Relaxed point defects in CuScO2 (R-3m)

Each is one defect in a periodic cell, named by the atoms that it adds and removes. Nearby atoms may have rearranged, and its site needn't be the most stable one. Unless it was free, the lattice is the bulk crystal's, which may come from another functional.

One interstitial He atom (Cu13HeO26Sc13), relaxed in r2SCAN with the lattice free:
53
Lattice="-4.8284 -4.6461 5.6731 -6.4378 1.8584 -5.6731 1.6095 -6.5045 -5.6731" pbc="T T T"
O -4.828 -4.609 -9.498
Sc -6.439 -5.574 -8.499
Sc -3.217 -5.575 -8.499
Sc -4.825 -2.786 -8.456
O -4.828 -6.505 -7.488
O -6.445 -3.728 -7.461
O -3.206 -3.725 -7.46
Cu -4.828 -6.505 -5.659
Cu -8.081 -6.545 -5.638
Cu -1.629 -6.489 -5.644
Cu -6.442 -3.742 -5.644
Cu -3.237 -3.667 -5.638
Cu -4.464 -1.132 -5.633
He -6.438 0 -5.565
O -6.432 -9.29 -3.825
O -8.041 -6.507 -3.816
O -4.828 -6.505 -3.832
O -1.615 -6.5 -3.825
O -6.439 -3.723 -3.825
O -3.224 -3.721 -3.816
O 0.001 -3.7 -3.799
O -8.079 -0.947 -3.825
O -4.797 -0.948 -3.825
Sc -6.434 -7.434 -2.804
Sc -3.221 -7.43 -2.804
Sc -8.048 -4.65 -2.799
Sc -4.831 -4.649 -2.804
Sc -1.613 -4.643 -2.799
Sc -6.438 -1.861 -2.826
Sc -3.219 -1.862 -2.783
O -4.825 -8.357 -1.78
O -1.609 -8.348 -1.787
O -9.627 -5.584 -1.767
O -6.435 -5.581 -1.78
O -3.226 -5.575 -1.78
O -8.034 -2.789 -1.788
O -4.842 -2.795 -1.787
O -1.632 -2.809 -1.767
O -3.225 0.012 -1.788
Cu -3.225 -10.734 0.04
Cu -4.783 -8.405 0.047
Cu -6.497 -5.594 0.047
Cu -3.205 -5.515 0.047
Cu -1.967 -3.001 0.04
Cu -8.024 -2.779 0.029
Cu -4.776 -2.797 0.035
O -6.424 -5.584 1.874
O -3.234 -5.583 1.874
O -4.829 -2.781 1.857
Sc -4.828 -6.505 2.906
Sc -6.434 -3.715 2.874
Sc -3.222 -3.715 2.89
O -4.836 -4.616 3.906
